Relaxed structures: amorphous SiO2/HfO2 with an oxide layer of 50% Rb and 50% Y

Each slab has the added oxide between SiO2 below and HfO2 above. Learned potentials melted, quenched and relaxed it. DFT then relaxed only its middle, for up to 12 steps.

A slab (Hf24O104Rb4Si24Y4), relaxed in r2SCAN:
160
Lattice="10.5 0 0 0 10.5 0 0 0 29" pbc="T T F"
O 0.985 2.749 5.056
O 1.237 5.369 5.183
O 4.037 5.784 5.254
O 2.121 0.061 5.43
O 10.129 0.573 5.431
O 2.299 7.861 5.408
O 9.185 4.072 5.638
O 6.572 4.59 5.742
Si 2.515 6.272 5.731
O 8.583 8.67 5.735
Si 1.067 1.28 5.765
O 7.373 2.01 5.818
Si 0.334 4.105 5.753
O 6.233 7.219 5.802
Si 5.492 5.781 6.068
Si 7.741 3.559 6.269
Si 1.964 9.177 6.305
Si 9.562 9.841 6.343
O 6.373 9.893 6.275
Si 7.108 8.425 6.434
Si 7.122 0.737 6.833
O 0.416 9.106 6.855
O 1.441 1.63 7.334
O 2.531 6.176 7.348
O 8.574 0.166 7.36
O 0.587 4.054 7.354
O 5.068 5.57 7.628
O 2.905 9.26 7.631
O 7.752 3.458 7.925
O 3.155 3.699 7.898
O 7.347 8.009 7.994
O 6.284 1.317 8.089
Si 1.657 3.068 8.07
Si 3.575 5.255 8.182
Si 6.77 2.631 8.931
Si 3.418 9.152 9.217
O 5.532 3.531 9.429
O 8.319 5.829 9.392
Si 7.739 7.375 9.385
O 4.113 7.646 9.443
O 1.364 2.834 9.647
O 3.002 5.414 9.69
O 0.529 6.115 9.774
Rb 10.016 0.274 10
O 1.983 9.155 10.023
O 4.408 10.137 10.004
O 9.111 7.948 10.097
O 7.575 2.15 10.267
Si 9.56 6.359 10.351
O 6.536 7.562 10.376
Si 1.83 5.885 10.71
Si 5.023 7.142 10.715
Si 4.959 3.947 10.902
O 5.03 5.548 11.037
O 3.598 3.117 11.127
Si 1.967 3.071 11.17
Si 1.833 8.811 11.619
O 1.577 4.593 11.652
O 2.071 7.164 11.667
Si 7.324 2.54 11.85
O 9.442 5.834 11.856
O 5.963 3.362 12.006
O 4.758 7.888 12.092
O 1.41 2.014 12.192
O 0.403 9.261 12.156
Y 4.977 10.006 12.218
O 8.586 3.375 12.351
O 6.997 1.167 12.65
O 2.816 9.721 12.559
O 7.204 9.199 12.906
Si 8.744 4.877 13.017
O 7.362 5.529 13.499
Si 7.71 0.022 13.629
Y 1.066 0.345 13.59
O 9.273 0.344 13.834
Y 6.054 7.326 13.992
Rb 9.96 7.615 14.15
O 9.667 4.819 14.318
Rb 1.729 4.094 14.538
O 5.113 9.39 14.498
O 4.542 6.17 14.91
O 7.219 0.236 15.206
O 0.65 9.678 15.335
O 7.49 7.415 15.606
Si 5.668 10.235 15.789
O 0.317 1.782 15.914
Y 8.098 5.218 15.867
Hf 9.595 0.155 15.973
O 4.55 0.836 16.075
O 3.779 3.429 16.101
Rb 2.937 8.592 16.426
O 7.204 3.47 16.562
Hf 4.412 5.222 16.59
O 6.019 9.359 17.125
O 9.058 9.187 17.277
O 2.785 5.997 17.364
O 6.051 6.216 17.524
Hf 4.033 2.163 17.624
O 8.951 6.31 17.555
Hf 7.532 7.868 17.627
O 2.318 0.949 17.719
O 9.243 1.124 17.801
Hf 0.648 2.243 17.936
O 5.953 1.482 18.078
Hf 7.717 2.537 18.223
O 9.695 3.679 18.202
O 2.096 3.497 18.495
O 4.713 4.028 18.461
O 4.032 9.29 19.094
Hf 2.411 5.328 19.207
O 0.624 9.29 19.218
Hf 9.234 5.331 19.275
O 7.467 9.174 19.307
Hf 9.311 10.177 19.313
Hf 5.741 10.355 19.288
Hf 5.887 5.352 19.377
Hf 2.348 10.3 19.399
O 7.488 4.056 19.472
O 0.607 6.079 19.688
O 7.592 6.587 19.747
O 0.527 1.301 19.752
O 4.032 1.264 19.779
O 4.099 6.297 19.848
O 7.707 1.171 19.854
O 2.332 0.016 21.442
O 5.841 0.019 21.439
O 9.342 0.019 21.435
O 2.329 5.268 21.443
O 5.839 5.272 21.439
O 9.336 5.272 21.446
O 2.334 2.54 21.642
O 5.837 2.544 21.632
O 9.335 2.546 21.633
O 2.344 7.793 21.638
O 5.844 7.796 21.63
O 9.347 7.794 21.638
Hf 0.583 1.426 21.925
Hf 4.087 1.428 21.927
Hf 7.588 1.428 21.921
Hf 0.593 6.676 21.932
Hf 4.093 6.679 21.925
Hf 7.593 6.679 21.926
Hf 2.335 4.011 23.027
Hf 5.838 4.013 23.021
Hf 9.336 4.012 23.027
Hf 2.345 9.261 23.027
Hf 5.846 9.261 23.022
Hf 9.346 9.264 23.023
O 0.588 0.05 23.396
O 4.09 0.052 23.395
O 7.597 0.052 23.39
O 7.585 2.862 23.449
O 0.587 5.301 23.404
O 4.086 5.303 23.393
O 7.584 5.304 23.399
O 0.581 2.859 23.453
O 4.089 2.863 23.452
O 0.598 8.109 23.459
O 4.099 8.111 23.453
O 7.593 8.112 23.451

A slab (Hf24O104Rb4Si24Y4), relaxed in r2SCAN:
160
Lattice="10.5 0 0 0 10.5 0 0 0 29" pbc="T T F"
O 3.092 10.142 5.148
O 5.09 1.649 5.166
O 2.459 2.173 5.181
O 7.808 2.2 5.431
O 2.63 7.328 5.455
Si 3.602 1.123 5.651
O 10.441 2.784 5.746
O 6.095 4.151 5.692
O 2.141 4.635 5.839
O 9.418 0.23 5.909
Si 6.279 2.517 5.883
O 0.182 6.115 5.901
Si 3.26 8.761 5.999
Si 1.507 3.139 6.078
Si 9.194 1.832 6.207
Si 1.749 6.162 6.231
O 4.846 8.746 6.222
O 8.343 5.433 6.338
O 9.32 8.074 6.466
O 6.265 6.781 6.638
Si 6.777 5.261 6.683
Si 9.443 6.507 6.837
O 7.219 9.412 6.761
Si 8.832 9.543 6.862
Si 6.088 8.315 7.128
O 3.617 1.126 7.282
O 6.202 2.205 7.481
O 2.619 8.9 7.476
O 1.699 2.822 7.673
O 8.988 1.961 7.832
O 1.749 6.509 7.839
O 6.53 4.688 8.182
Si 3.077 2.262 8.309
O 4.138 3.494 8.409
O 9.324 9.931 8.36
O 9.465 6.393 8.469
Si 5.746 3.326 8.56
Si 2.61 7.685 8.551
O 5.972 8.357 8.761
O 3.969 6.852 8.865
Si 9.165 0.953 9.102
O 2.888 1.676 9.819
O 8.719 4.317 9.84
Si 5.339 7.206 9.777
O 1.942 8.159 9.865
Si 9.136 5.895 9.986
O 10.44 1.041 10.113
O 8.043 1.692 10.104
O 5.826 3.084 10.13
O 5.706 5.699 10.25
Rb 2.269 4.831 10.298
O 8.01 6.91 10.574
Si 8.274 3.155 10.897
O 10.363 5.927 11.037
Si 5.771 4.36 11.198
O 5.677 8.005 11.174
O 10.484 8.986 11.211
Si 1.584 8.726 11.317
Si 2.781 1.187 11.413
O 2.452 10.093 11.504
Si 10.396 1.485 11.704
Si 7.181 7.676 11.764
O 9.507 2.817 11.902
O 7.204 3.933 11.868
O 1.419 1.946 12.021
O 4.515 4.503 12.131
O 7.981 9.042 12.126
O 3.878 1.716 12.416
O 1.884 7.579 12.386
Si 9.553 9.254 12.535
O 9.839 0.365 12.749
Hf 0.289 6.303 12.956
O 7.011 6.721 13.043
Y 3.284 3.582 13.55
O 1.564 4.946 13.488
O 10.044 8.199 13.627
O 9.217 5.574 14.013
Si 7.653 5.844 14.3
O 6.775 4.53 14.623
Rb 2.364 8.421 14.96
Rb 6.041 1.595 15.169
O 4.154 3.852 15.43
O 7.28 6.747 15.632
Rb 0.325 3.442 15.691
O 7.501 9.889 15.707
Hf 6.146 8.586 15.985
O 4.527 9.677 16.101
Hf 5.521 5.122 16.177
O 4.557 6.858 16.287
O 9.715 1.678 17.708
O 6.951 4.771 17.711
O 9.809 8.441 17.665
O 1.89 1.674 17.765
O 4.495 1.69 17.812
O 9.647 4.779 17.781
O 1.924 4.915 17.828
O 2.161 8.299 17.779
O 6.88 8.386 17.802
Y 8.49 10.268 17.797
Y 3.238 10.364 17.831
O 7.14 1.656 17.903
O 4.437 4.836 17.933
Y 8.536 6.695 17.978
Hf 3.146 6.569 18.135
Hf 3.244 3.178 18.329
Hf 8.515 3.172 18.361
O 4.719 6.886 19.34
Hf 0.603 8.511 19.282
O 4.757 10.077 19.319
Hf 0.584 1.419 19.37
Hf 5.825 1.439 19.383
Hf 0.548 4.956 19.418
Hf 5.852 4.956 19.495
O 9.997 10.226 19.49
O 10.06 6.709 19.571
Hf 5.949 8.517 19.575
O 4.702 3.21 19.796
O 9.945 3.185 19.784
O 2.063 6.605 19.85
O 1.976 10.243 19.782
O 1.986 3.218 19.897
O 7.223 3.304 19.926
O 7.216 6.634 19.868
O 7.227 10.199 19.862
O 0.847 1.46 21.541
O 0.842 4.955 21.542
O 0.844 8.457 21.543
O 6.096 1.455 21.553
O 6.092 4.949 21.555
O 6.093 8.446 21.555
O 3.376 1.454 21.737
O 8.625 1.452 21.747
O 3.372 4.959 21.739
O 3.374 8.457 21.739
O 8.622 8.452 21.75
O 8.619 4.95 21.755
Hf 2.258 3.206 22.02
Hf 7.508 3.2 22.042
Hf 2.257 6.707 22.023
Hf 7.508 6.701 22.041
Hf 2.259 10.207 22.023
Hf 7.511 10.202 22.037
Hf 4.842 1.453 23.134
Hf 10.1 1.453 23.132
Hf 4.841 4.954 23.136
Hf 10.099 4.951 23.134
Hf 4.841 8.453 23.136
Hf 10.098 8.453 23.133
O 0.895 3.206 23.499
O 6.138 3.2 23.514
O 0.894 6.704 23.5
O 6.138 6.698 23.514
O 0.893 10.208 23.498
O 6.137 10.202 23.504
O 3.695 3.205 23.55
O 8.952 3.2 23.567
O 3.695 6.707 23.555
O 8.953 6.704 23.563
O 3.694 10.205 23.558
O 8.951 10.204 23.563

A slab (Hf24O104Rb4Si24Y4), relaxed in r2SCAN:
160
Lattice="10.5 0 0 0 10.5 0 0 0 29" pbc="T T F"
O 4.387 8.602 5.089
O 2.157 7.042 5.229
O 7.006 9.18 5.254
O 1.742 9.541 5.307
O 4.971 0.527 5.5
O 9.665 8.575 5.517
Si 2.89 8.423 5.665
Si 5.517 9.542 5.806
O 5.868 2.868 5.944
O 10.315 5.756 5.909
O 10.125 0.453 6.037
O 2.182 4.626 5.969
O 7.888 6.806 6.013
O 8.047 4.34 6.114
Si 8.16 8.385 6.088
Si 0.329 9.527 6.127
Si 1.388 6 6.207
O 3.144 2.26 6.252
Si 4.702 1.822 6.411
O 0.4 2.81 6.428
Si 8.85 5.644 6.578
Si 1.938 3.24 6.732
Si 7.188 3.207 6.836
Si 9.874 1.693 7.009
O 8.286 2.009 6.991
O 3.113 8.473 7.282
O 5.635 9.435 7.419
O 1.496 6.551 7.738
O 8.072 8.752 7.682
O 0.643 9.047 7.665
O 4.987 1.571 8.003
O 8.966 5.626 8.201
Si 1.843 8.073 8.206
O 1.97 3.516 8.317
O 6.578 3.609 8.305
O 10.328 1.296 8.493
Si 6.776 9.222 8.546
Si 5.437 2.668 9.128
O 7.254 0.011 9.42
O 6.411 8.072 9.603
O 4.146 3.496 9.69
Si 9.116 5.055 9.729
Si 2.528 3.67 9.816
O 2.078 8.078 9.759
Si 0.1 2.028 9.936
O 9.734 3.489 9.891
O 10.06 6.217 10.374
O 5.852 1.825 10.455
O 1.626 2.44 10.463
O 7.718 5.19 10.591
O 2.223 4.99 10.681
O 10.376 0.683 10.845
Si 6.952 0.679 10.886
O 4.334 8.858 10.886
Si 2.821 8.42 11.14
Si 5.853 8.408 11.071
O 10.262 8.577 11.736
O 2.072 9.756 11.665
Si 10.061 6.95 11.817
O 6.474 9.786 11.761
Si 0.471 10.058 11.848
O 7.955 1.414 11.85
Si 7.294 5.863 12.034
O 6.197 7.136 11.986
O 2.907 7.126 12.075
Si 2.214 5.626 12.225
O 8.637 6.677 12.552
O 0.69 6.159 12.666
Rb 3.228 1.908 13.064
O 6.731 4.808 13.064
O 0.446 0.262 13.28
O 2.82 4.663 13.291
Y 7.927 1.89 13.969
Y 6.668 9.142 14.314
O 8.663 10.14 14.358
Si 10.177 0.1 14.722
O 6.202 0.907 14.832
O 9.932 1.676 15.139
Y 6.667 5.146 15.236
O 8.212 3.654 15.27
O 7.12 7.248 15.315
O 4.867 8.668 15.288
O 0.583 9.686 15.629
Rb 2.659 6.085 15.747
Rb 9.793 6.899 15.685
O 5.303 5.833 16.736
Hf 5.744 1.01 16.845
Hf 9.351 2.784 16.795
O 5.151 2.959 16.876
Hf 5.624 7.836 16.917
Rb 2.423 2.606 17.216
O 6.729 9.676 17.188
O 3.96 0.232 17.337
O 10.479 4.283 17.384
Y 1.766 9.475 17.415
O 7.626 1.946 17.461
O 1.006 7.464 17.603
O 0.029 1.566 17.824
O 3.884 8.168 18.105
Hf 5.142 4.389 18.336
O 3.291 5.082 18.313
O 7.189 7.51 18.292
O 7.253 4.493 18.511
O 0.111 9.608 18.787
O 5.867 0.7 19.119
Hf 7.328 9.526 19.248
O 2.244 0.438 19.307
Hf 7.337 2.328 19.438
Hf 0.318 4.445 19.4
Hf 0.233 7.656 19.404
Hf 4.053 10.111 19.367
O 9.432 5.986 19.455
Hf 3.392 6.663 19.558
O 8.549 0.635 19.674
Hf 0.244 0.943 19.671
O 5.341 6.017 19.71
Hf 7.436 6.145 19.687
O 1.496 2.939 19.935
O 5.525 3.15 19.95
O 1.509 5.989 19.879
O 9.145 3.17 19.965
O 2.178 8.382 20.016
O 5.53 8.783 20.035
O 8.785 8.334 20.066
O 0.203 4.644 21.611
O 3.704 4.645 21.613
O 7.206 4.641 21.612
O 0.211 9.895 21.607
O 3.71 9.89 21.608
O 7.205 9.893 21.61
O 0.204 2.119 21.805
O 3.707 2.116 21.798
O 7.202 2.116 21.803
O 0.201 7.367 21.806
O 3.704 7.365 21.809
O 7.209 7.363 21.8
Hf 1.955 3.234 22.091
Hf 5.454 3.236 22.093
Hf 8.953 3.234 22.093
Hf 1.954 8.481 22.091
Hf 5.457 8.482 22.092
Hf 8.954 8.483 22.091
Hf 0.206 0.646 23.192
Hf 3.707 0.646 23.19
Hf 7.203 0.648 23.194
Hf 0.2 5.896 23.197
Hf 3.701 5.895 23.198
Hf 7.205 5.897 23.195
O 1.958 1.792 23.615
O 5.452 1.797 23.621
O 8.952 1.796 23.62
O 1.952 4.6 23.567
O 5.451 4.604 23.568
O 8.952 4.604 23.567
O 1.948 7.042 23.621
O 5.457 7.045 23.619
O 8.95 7.048 23.626
O 1.959 9.85 23.562
O 5.458 9.853 23.564
O 8.958 9.857 23.559

A slab (Hf24O104Rb4Si24Y4), relaxed in r2SCAN:
160
Lattice="10.5 0 0 0 10.5 0 0 0 29" pbc="T T F"
O 1.002 2.716 5.226
O 2.278 7.878 5.247
O 2.104 0.169 5.288
O 9.487 4.816 5.343
O 1.642 5.239 5.354
O 3.65 2.209 5.491
O 10.461 9.365 5.55
Si 2.14 1.703 5.84
Si 0.465 4.179 5.768
Si 1.547 9.244 5.829
O 4.192 6.049 5.933
O 9.032 7.354 5.933
O 7.857 9.764 5.896
O 6.905 5.936 5.991
Si 2.596 6.413 5.952
O 5.622 3.816 6.09
Si 8.516 5.862 6.204
O 6.033 1.217 6.262
Si 4.952 2.414 6.438
Si 9.152 8.893 6.362
Si 5.515 5.344 6.605
Si 6.982 0.121 6.965
O 0.287 3.91 7.358
O 1.738 9.137 7.433
O 2.01 1.713 7.476
O 2.138 6.531 7.507
O 8.753 5.523 7.768
O 6.092 9.52 7.794
O 8.085 0.843 7.948
O 4.447 2.524 7.989
O 9.304 9.105 7.997
O 5.449 5.414 8.241
Si 2.284 7.912 8.329
O 3.814 0.083 8.356
Si 3.244 1.565 8.518
Si 9.769 4.477 8.458
O 3.886 8.082 8.578
Si 4.805 9.402 8.765
Si 9.077 10.426 8.87
O 10.485 0.681 9.073
O 9.011 3.372 9.35
O 1.214 7.829 9.53
O 0.234 5.352 9.556
Rb 7.242 6.827 9.839
O 2.489 1.663 9.945
Rb 3.85 4.446 10.02
Si 0.994 1.047 10.293
O 5.22 9.715 10.304
O 8.369 9.898 10.255
Si 0.807 6.587 10.529
Si 9.266 2.848 10.874
O 0.252 2.243 11.056
O 8.084 1.754 11.178
O 2.349 6.452 11.197
O 1.073 10.229 11.217
Si 8.07 0.193 11.653
O 10.261 6.883 11.688
O 4.884 6.427 11.805
O 9.293 4.017 11.938
Si 4.943 9.915 11.903
O 7.117 5.204 12.217
Si 3.442 7.087 12.264
O 3.946 8.675 12.258
O 6.587 10.279 12.321
O 4.175 0.679 12.627
Si 0.476 10.166 12.75
O 9.329 10.47 12.671
O 4.739 4.132 12.937
Si 5.665 5.468 12.876
Si 8.228 4.345 13.11
O 1.341 0.833 13.482
O 0.754 8.807 13.514
O 7.542 3.037 13.72
O 2.952 6.656 13.719
Hf 10.037 7.118 13.786
Y 5.492 2.366 13.879
Si 2.906 0.845 13.969
O 8.971 5.298 14.163
O 8.409 7.908 14.322
O 3.262 2.336 14.385
O 5.778 5.989 14.378
O 3.312 10.122 14.9
Y 3.698 4.839 15.076
Rb 7.718 10.259 15.332
O 0.503 6.962 15.482
Y 2.497 8.155 15.567
O 5.267 3.43 15.663
Y 7.511 6.478 15.773
O 3.857 6.573 16.226
Rb 10.277 3.194 16.265
O 8.924 5.515 17.114
O 9.009 1.023 17.278
O 6.591 7.961 17.27
O 1.238 0.992 17.38
O 6.376 1.36 17.443
O 1.28 5.253 17.38
O 9.183 8.488 17.363
O 6.409 5.13 17.453
O 1.306 8.532 17.456
Hf 10.446 6.759 17.632
O 4.028 8.733 17.566
Hf 5.363 3.233 17.663
Hf 5.005 6.702 17.909
Hf 10.289 10.147 17.91
O 3.921 1.801 18.005
O 3.93 4.586 18
Hf 4.925 10.461 18.113
Hf 7.893 1.487 18.922
O 8.831 3.257 18.922
Hf 2.208 1.42 19.014
Hf 7.874 4.998 18.974
Hf 2.289 5.082 19.042
Hf 7.786 8.361 19.014
Hf 2.525 8.529 19.113
O 8.971 6.729 19.281
O 3.583 6.8 19.297
O 6.346 3.235 19.445
O 6.319 10.08 19.434
O 8.87 10.162 19.389
O 1.481 3.245 19.483
O 1.082 6.81 19.471
O 6.37 6.752 19.54
O 3.541 10.302 19.494
O 1.048 10.169 19.561
O 2.283 1.48 21.176
O 7.53 1.476 21.164
O 2.286 4.977 21.182
O 7.533 4.983 21.166
O 2.283 8.473 21.175
O 7.531 8.474 21.17
O 5.003 1.468 21.364
O 10.258 1.478 21.365
O 5.008 4.971 21.373
O 10.26 4.975 21.37
O 5.007 8.469 21.37
O 10.258 8.476 21.364
Hf 6.119 3.22 21.648
Hf 0.876 3.226 21.664
Hf 0.877 6.726 21.661
Hf 6.125 6.721 21.658
Hf 0.874 10.225 21.655
Hf 6.121 10.221 21.653
Hf 8.786 1.475 22.749
Hf 3.539 1.467 22.761
Hf 3.542 4.968 22.766
Hf 8.786 4.975 22.753
Hf 3.539 8.467 22.761
Hf 8.789 8.475 22.752
O 2.247 3.22 23.139
O 7.494 3.227 23.115
O 2.247 6.727 23.138
O 7.496 6.726 23.132
O 2.247 10.225 23.127
O 7.495 10.231 23.122
O 4.69 3.215 23.183
O 9.934 3.224 23.185
O 4.69 6.717 23.188
O 9.936 6.727 23.179
O 4.69 10.217 23.186
O 9.936 10.225 23.178

A slab (Hf24O104Rb4Si24Y4), relaxed in r2SCAN:
160
Lattice="10.5 0 0 0 10.5 0 0 0 29" pbc="T T F"
O 3.56 4.599 5.004
O 1.228 3.155 5.207
O 5.62 2.829 5.33
O 6.222 5.467 5.258
O 1.014 5.761 5.356
O 0.452 0.403 5.601
O 6.392 0.08 5.715
Si 5.069 4.354 5.65
Si 2.032 4.522 5.655
O 8.871 6.285 5.671
O 6.923 8.059 5.779
O 0.21 8.219 5.861
Si 7.275 6.494 6.013
Si 0.953 1.858 6.168
Si 10.4 6.647 6.158
Si 6.131 1.59 6.282
Si 10.399 9.663 6.534
Si 7.186 9.444 6.594
O 8.786 9.761 6.704
O 2.431 1.623 6.777
O 7.603 1.926 6.841
O 10.278 2.245 7.222
O 4.848 4.446 7.257
O 2.263 4.556 7.267
O 5.017 1.381 7.435
O 8.531 4.134 7.597
O 7.056 6.276 7.604
Si 8.781 2.547 7.729
O 0.083 6.417 7.768
Si 3.51 1.493 7.969
O 0.661 9.747 7.979
O 6.623 9.384 8.129
Si 3.548 4.322 8.226
Si 7.683 5.137 8.535
O 3.064 0.186 8.778
O 3.448 2.837 8.874
O 8.583 2.088 9.245
Si 10.28 6.169 9.348
Si 1.681 9.968 9.268
O 6.536 4.415 9.401
O 3.514 5.409 9.363
O 8.716 5.803 9.557
Si 6.482 9.379 9.744
O 0.634 4.912 9.884
O 2.381 8.743 10.131
O 4.916 9.393 10.101
O 0.945 0.427 10.33
O 10.491 7.449 10.297
O 7.118 0.239 10.414
O 7.095 8.033 10.42
Si 7.954 1.616 10.642
Si 3.757 5.5 10.947
Si 3.797 8.567 10.929
Si 6.402 4.264 11.007
O 4.261 7.016 11.05
O 7.008 2.782 11.324
O 4.82 4.334 11.379
Si 0.968 4.4 11.402
O 9.206 1.405 11.632
O 1.17 2.855 11.558
Si 0.083 0.449 11.727
O 7.032 5.556 11.729
O 9.888 9.486 11.749
O 2.423 5.19 11.783
Si 7.213 7.179 11.815
Rb 3.547 1.615 11.875
Si 10.211 7.901 11.859
O 8.723 7.364 12.355
O 3.903 9.106 12.46
O 0.02 4.895 12.61
O 0.857 7.552 12.873
O 6.196 7.773 12.928
O 0.742 0.825 13.117
Y 10.244 2.827 13.625
Si 4.689 8.143 13.618
Rb 8.007 10.039 13.848
O 3.79 6.871 13.92
Y 1.781 5.963 14.012
O 8.492 2.124 14.522
O 5.091 9.096 14.856
Rb 8.479 6.537 15.027
O 0.784 3.895 15.186
Rb 2.237 0.894 15.416
O 5.181 2.627 15.595
O 0.726 6.528 15.805
O 10.063 9.165 15.956
Y 7.322 2.427 16.236
O 2.999 4.675 16.404
O 7.439 4.531 16.587
O 2.81 9.055 16.741
Hf 4.857 9.131 16.904
Hf 1.066 4.828 16.968
Hf 1.011 8.219 16.981
Hf 4.397 3.479 17.075
O 6.376 0.098 17.171
O 5.888 7.58 17.367
Y 8.732 9.886 17.467
O 3.142 2.094 17.718
O 8.864 1.483 17.777
O 9.263 6.876 17.911
O 9.813 4.026 18.032
O 1.914 6.607 17.986
O 5.947 2.536 18.348
Hf 8.141 5.232 18.26
O 0.045 9.117 18.602
O 6.074 5.383 18.81
O 1.646 4.141 18.93
O 4.965 9.341 19.026
Hf 6.082 0.519 19.219
O 7.682 9.085 19.274
Hf 9.382 2.483 19.428
Hf 5.994 7.521 19.41
Hf 2.597 2.449 19.597
O 3.925 4.096 19.749
Hf 2.473 5.834 19.67
Hf 9.492 7.827 19.708
O 7.97 3.915 19.83
O 0.715 1.706 20.028
Hf 5.917 3.741 19.953
O 7.805 6.652 20.137
O 7.698 1.324 20.176
O 4.397 1.412 20.158
O 0.635 6.614 20.234
O 4.237 6.751 20.155
O 2.49 2.709 21.802
O 5.992 2.713 21.799
O 9.483 2.715 21.803
O 2.506 7.958 21.795
O 5.999 7.962 21.795
O 9.491 7.963 21.801
O 2.494 0.183 21.991
O 5.998 0.186 21.99
O 9.496 0.185 21.993
O 2.498 5.431 21.994
O 5.998 5.434 21.997
O 9.498 5.437 22.005
Hf 0.745 1.299 22.284
Hf 4.246 1.3 22.279
Hf 7.746 1.305 22.282
Hf 0.75 6.546 22.284
Hf 4.249 6.549 22.281
Hf 7.746 6.553 22.287
Hf 2.496 3.963 23.387
Hf 5.995 3.963 23.387
Hf 9.493 3.964 23.391
Hf 2.5 9.211 23.38
Hf 5.999 9.214 23.379
Hf 9.497 9.216 23.385
O 0.74 2.667 23.757
O 4.245 2.669 23.754
O 7.739 2.671 23.76
O 0.75 5.109 23.817
O 4.244 5.112 23.812
O 7.744 5.114 23.817
O 0.755 7.917 23.751
O 4.253 7.92 23.753
O 7.743 7.922 23.759
O 0.748 10.358 23.81
O 4.247 10.362 23.805
O 7.749 10.365 23.807

A slab (Hf24O104Rb4Si24Y4), relaxed in r2SCAN:
160
Lattice="10.5 0 0 0 10.5 0 0 0 29" pbc="T T F"
O 8.038 7.598 5.243
O 1.297 8.131 5.329
O 9.515 9.741 5.266
O 1.614 5.299 5.446
O 1.598 0.231 5.493
O 8.597 4.931 5.629
O 2.584 2.646 5.743
O 6.602 9.758 5.722
Si 0.568 9.525 5.826
Si 8.099 9.102 5.873
O 4.185 0.449 6.204
O 0.085 3.268 6.241
Si 8.619 6.443 6.207
Si 1.216 6.733 6.169
Si 2.69 1.112 6.326
Si 1.607 3.85 6.251
O 10.165 6.702 6.609
Si 9.147 3.828 6.704
O 7.977 2.748 6.87
Si 5.559 10.349 6.862
O 2.138 6.81 7.504
O 8.351 9.051 7.485
O 0.426 9.484 7.452
O 6.371 1.012 7.609
O 7.773 6.522 7.58
O 2.039 4.202 7.769
O 2.243 1.185 7.895
O 9.152 0.88 8.07
Si 7.746 1.691 8.066
O 5.19 9.317 8.094
O 9.245 4.48 8.213
Si 9.56 9.828 8.24
Si 2.451 5.575 8.517
O 6.657 4.666 8.839
Si 8.066 5.465 8.76
O 4.051 5.562 8.762
Si 2.6 0.502 9.36
O 2.355 9.379 9.528
O 4.184 0.681 9.619
O 7.64 2.187 9.6
Si 5.295 9.949 9.624
Si 5.274 4.982 9.657
O 9.68 9.401 9.765
O 1.605 5.502 9.896
O 8.716 6.267 9.969
Rb 10.407 2.959 10.107
O 6.679 10.475 10.172
O 4.747 3.59 10.277
O 4.694 8.71 10.539
O 1.744 1.087 10.652
Si 3.113 8.759 10.847
O 5.665 6 10.876
Si 7.376 1.429 11.107
Si 9.402 9.555 11.347
Si 1.607 6.03 11.437
O 2.419 7.418 11.371
Si 8.998 6.555 11.523
O 8.399 0.215 11.78
O 5.829 1.67 11.815
Si 4.913 3.003 11.775
O 0.035 6.161 11.872
O 8.79 8.119 11.874
O 8.175 2.616 11.976
O 0.341 9.782 12.031
Si 1.637 0.272 12.14
O 2.947 9.785 12.1
O 7.902 5.601 12.255
O 3.443 2.752 12.409
Si 6.219 5.652 12.377
O 2.454 5.153 12.482
O 0.639 3.376 12.66
O 5.668 4.144 12.697
Si 2.165 3.609 13.074
O 1.645 0.963 13.552
Y 9.072 3.666 13.592
O 5.848 6.584 13.604
Rb 7.039 9.113 13.848
Rb 2.873 8.054 14.492
Rb 5.138 1.711 14.71
O 2.402 3.519 14.673
O 8.518 5.736 14.82
O 7.403 3.292 15.05
O 9.991 2.613 15.474
O 0.779 6.436 15.461
Y 1.514 1.514 15.646
Y 6.458 5.533 15.586
O 9.122 8.883 15.694
Hf 9.484 6.855 16.113
O 3.224 0.07 16.315
O 4.061 5.95 16.277
Y 1.946 4.919 16.351
Hf 8.438 2.991 16.703
O 7.505 6.954 17.065
O 2.359 2.84 17.246
O 6.587 4.128 17.271
O 9.703 4.685 17.314
O 0.471 0.54 17.393
O 8.152 1.072 17.396
Hf 9.368 9.824 17.394
O 5.439 1.152 17.622
O 5.305 8.197 17.657
O 10.193 7.979 17.84
Hf 4.157 9.895 17.948
Hf 3.985 6.572 18.136
Hf 4.057 2.553 18.209
O 2.041 6.186 18.198
O 4.305 4.498 18.58
O 2.927 8.48 18.668
O 7.936 9.498 18.85
Hf 6.986 7.679 18.874
Hf 6.859 0.909 19.141
O 3.113 0.963 19.061
O 8.046 3.093 19.089
Hf 1.149 1.068 19.24
Hf 6.374 4.452 19.221
Hf 1.108 7.77 19.212
Hf 9.551 4.537 19.274
O 7.942 5.833 19.375
O 5.48 6.401 19.64
O 0.19 2.757 19.698
O 0.356 9.765 19.709
O 5.514 9.966 19.665
O 5.537 2.57 19.756
O 0.088 6.164 19.849
O 1.505 0.969 21.394
O 6.756 0.969 21.398
O 1.503 4.469 21.396
O 6.755 4.468 21.4
O 1.505 7.969 21.393
O 6.757 7.968 21.398
O 4.227 0.969 21.59
O 9.477 0.969 21.586
O 4.225 4.467 21.59
O 9.475 4.47 21.591
O 4.229 7.968 21.589
O 9.476 7.969 21.59
Hf 0.091 2.72 21.877
Hf 5.343 2.719 21.883
Hf 0.091 6.22 21.877
Hf 5.342 6.217 21.881
Hf 0.092 9.719 21.875
Hf 5.343 9.718 21.88
Hf 2.755 0.967 22.98
Hf 8.008 0.967 22.981
Hf 2.754 4.466 22.981
Hf 8.005 4.468 22.984
Hf 2.756 7.967 22.977
Hf 8.006 7.968 22.983
O 1.461 9.722 23.35
O 1.46 2.72 23.352
O 3.902 2.718 23.407
O 6.712 2.721 23.357
O 9.153 2.717 23.404
O 1.459 6.223 23.351
O 3.9 6.216 23.402
O 6.71 6.22 23.356
O 9.153 6.219 23.405
O 3.902 9.717 23.403
O 6.711 9.721 23.355
O 9.154 9.719 23.403
